Relaxed crystal structures

Sc2OsAg (Fm-3m), relaxed in r2SCAN:
{"group": "Fm-3m", "cell": {"a": 6.575}, "sites": [["Sc", "8c", 0.25, 0.25, 0.25], ["Os", "4a", 0, 0, 0], ["Ag", "4b", 0.5, 0.5, 0.5]]}

LiScPd2 (Fm-3m), relaxed in r2SCAN:
{"group": "Fm-3m", "cell": {"a": 6.311}, "sites": [["Pd", "8c", 0.25, 0.25, 0.25], ["Sc", "4a", 0, 0, 0], ["Li", "4b", 0.5, 0.5, 0.5]]}

Sc2RuPd (Fm-3m), relaxed in PBEsol:
{"group": "Fm-3m", "cell": {"a": 6.412}, "sites": [["Sc", "8c", 0.25, 0.25, 0.25], ["Ru", "4a", 0, 0, 0], ["Pd", "4b", 0.5, 0.5, 0.5]]}
